Relaxed crystal structures

Ca2BeAsP (Cmc21), relaxed in HSE06:
{"group": "Cmc2_1", "cell": {"a": 3.907, "b": 15.996, "c": 7.062}, "sites": [["Ca", "4a", 0, 0.0264, 0], ["Ca", "4a", 0, 0.214, 0.321], ["Be", "4a", 0, 0.3813, 0.095], ["As", "4a", 0, 0.4229, 0.7917], ["P", "4a", 0, 0.1575, 0.7155]]}

Ca2CdBiAs (Cmc21), relaxed in HSE06:
{"group": "Cmc2_1", "cell": {"a": 4.492, "b": 16.637, "c": 7.724}, "sites": [["Ca", "4a", 0, 0.0365, 0], ["Ca", "4a", 0, 0.217, 0.3953], ["Cd", "4a", 0, 0.4028, 0.1754], ["Bi", "4a", 0, 0.4237, 0.7896], ["As", "4a", 0, 0.1778, 0.7718]]}

BaCaCdBiAs (Cmc21), relaxed in r2SCAN:
{"group": "Cmc2_1", "cell": {"a": 4.607, "b": 16.61, "c": 8.511}, "sites": [["Ba", "4a", 0, 0.0512, 0], ["Ca", "4a", 0, 0.213, 0.3797], ["Cd", "4a", 0, 0.3989, 0.1602], ["Bi", "4a", 0, 0.4267, 0.8071], ["As", "4a", 0, 0.1881, 0.7268]]}

BaCaCdBiAs (Cmc21), relaxed in HSE06:
{"group": "Cmc2_1", "cell": {"a": 4.648, "b": 17.752, "c": 7.804}, "sites": [["Ca", "4a", 0, 0.0302, 0], ["Ba", "4a", 0, 0.2162, 0.3752], ["Cd", "4a", 0, 0.4073, 0.1737], ["Bi", "4a", 0, 0.4307, 0.7872], ["As", "4a", 0, 0.1625, 0.7751]]}

SrCaCdBiAs (Cmc21), relaxed in HSE06:
{"group": "Cmc2_1", "cell": {"a": 4.562, "b": 16.655, "c": 8.072}, "sites": [["Sr", "4a", 0, 0.0407, 0], ["Ca", "4a", 0, 0.2169, 0.3887], ["Cd", "4a", 0, 0.4017, 0.1685], ["Bi", "4a", 0, 0.4237, 0.7959], ["As", "4a", 0, 0.1812, 0.7502]]}

Ca2HgBiAs (Cmc21), relaxed in r2SCAN:
{"group": "Cmc2_1", "cell": {"a": 4.529, "b": 16.256, "c": 7.684}, "sites": [["Ca", "4a", 0, 0.0293, 0], ["Ca", "4a", 0, 0.2259, 0.4135], ["Hg", "4a", 0, 0.4101, 0.1773], ["Bi", "4a", 0, 0.4118, 0.7804], ["As", "4a", 0, 0.1746, 0.7784]]}

SrCaHgSbAs (Cmc21), relaxed in r2SCAN:
{"group": "Cmc2_1", "cell": {"a": 4.536, "b": 16.427, "c": 7.942}, "sites": [["Sr", "4a", 0, 0.0384, 0], ["Ca", "4a", 0, 0.2157, 0.3836], ["Hg", "4a", 0, 0.4056, 0.1711], ["Sb", "4a", 0, 0.422, 0.795], ["As", "4a", 0, 0.1822, 0.7488]]}

SrCaZnBiAs (Cmc21), relaxed in HSE06:
{"group": "Cmc2_1", "cell": {"a": 4.458, "b": 16.251, "c": 7.988}, "sites": [["Sr", "4a", 0, 0.0367, 0], ["Ca", "4a", 0, 0.2209, 0.3749], ["Zn", "4a", 0, 0.4048, 0.1603], ["Bi", "4a", 0, 0.4226, 0.7957], ["As", "4a", 0, 0.1705, 0.7309]]}

Ca2ZnBiAs (Cmc21), relaxed in r2SCAN:
{"group": "Cmc2_1", "cell": {"a": 4.368, "b": 16.099, "c": 7.618}, "sites": [["Ca", "4a", 0, 0.0303, 0], ["Ca", "4a", 0, 0.2226, 0.3811], ["Zn", "4a", 0, 0.4076, 0.1654], ["Bi", "4a", 0, 0.4217, 0.7874], ["As", "4a", 0, 0.1658, 0.7487]]}

CaYbZnBiAs (Cmc21), relaxed in HSE06:
{"group": "Cmc2_1", "cell": {"a": 4.398, "b": 16.144, "c": 7.628}, "sites": [["Ca", "4a", 0, 0.0304, 0], ["Yb", "4a", 0, 0.2226, 0.3821], ["Zn", "4a", 0, 0.407, 0.1656], ["Bi", "4a", 0, 0.4222, 0.7869], ["As", "4a", 0, 0.1663, 0.7501]]}

SrCaZnBiAs (Cmc21), relaxed in r2SCAN:
{"group": "Cmc2_1", "cell": {"a": 4.45, "b": 16.583, "c": 7.7}, "sites": [["Ca", "4a", 0, 0.0265, 0], ["Sr", "4a", 0, 0.2242, 0.3755], ["Zn", "4a", 0, 0.4109, 0.1617], ["Bi", "4a", 0, 0.4243, 0.7835], ["As", "4a", 0, 0.1568, 0.7489]]}

SrCaZnBiAs (Cmc21), relaxed in HSE06:
{"group": "Cmc2_1", "cell": {"a": 4.465, "b": 16.624, "c": 7.721}, "sites": [["Ca", "4a", 0, 0.0272, 0], ["Sr", "4a", 0, 0.2235, 0.3764], ["Zn", "4a", 0, 0.4103, 0.1623], ["Bi", "4a", 0, 0.4247, 0.7843], ["As", "4a", 0, 0.1578, 0.7492]]}

SrCaZnBiAs (Pnma), relaxed in HSE06:
{"group": "Pnma", "cell": {"a": 7.729, "b": 4.529, "c": 16.044}, "sites": [["Ca", "4c", 0.8473, 0.25, 0.2693], ["Sr", "4c", 0.2457, 0.25, 0.488], ["Zn", "4c", 0.5026, 0.75, 0.3373], ["Bi", "4c", 0.12, 0.75, 0.3382], ["As", "4c", 0.5954, 0.25, 0.3999]]}

SrCaZnBiAs (P3m1), relaxed in HSE06:
{"group": "P3m1", "cell": {"a": 4.567, "c": 7.884}, "sites": [["Ca", "1a", 0, 0, 0.2185], ["Sr", "1a", 0, 0, 0.684], ["Zn", "1b", "1/3", "2/3", 0.0316], ["As", "1c", "2/3", "1/3", -0.0562], ["Bi", "1b", "1/3", "2/3", 0.4184]]}

SrCaZnBiAs (Ima2), relaxed in HSE06:
{"group": "Ima2", "cell": {"a": 6.453, "b": 12.969, "c": 6.924}, "sites": [["Zn", "4a", 0, 0, 0], ["As", "4b", 0.25, 0.1156, 0.2055], ["Bi", "4b", 0.25, 0.881, 0.767], ["Ca", "4b", 0.25, 0.353, 0.1806], ["Sr", "4b", 0.25, 0.6279, 0.7958]]}
